Relaxed crystal structures

ZrCrGe2 (Pbam), relaxed in r2SCAN:
{"group": "Pbam", "cell": {"a": 9.507, "b": 10.32, "c": 8.113}, "sites": [["Zr", "4g", 0.1678, 0.1816, 0], ["Zr", "8i", 0.1701, 0.4528, 0.2467], ["Cr", "4e", 0, 0, 0.2474], ["Cr", "8i", 0.0798, 0.7538, 0.2504], ["Ge", "4g", 0.0389, 0.6171, 0], ["Ge", "4g", 0.1348, 0.9006, 0], ["Ge", "4h", 0.0343, 0.6179, 0.5], ["Ge", "4h", 0.1296, 0.9037, 0.5], ["Ge", "8i", 0.1728, 0.1821, 0.345]]}
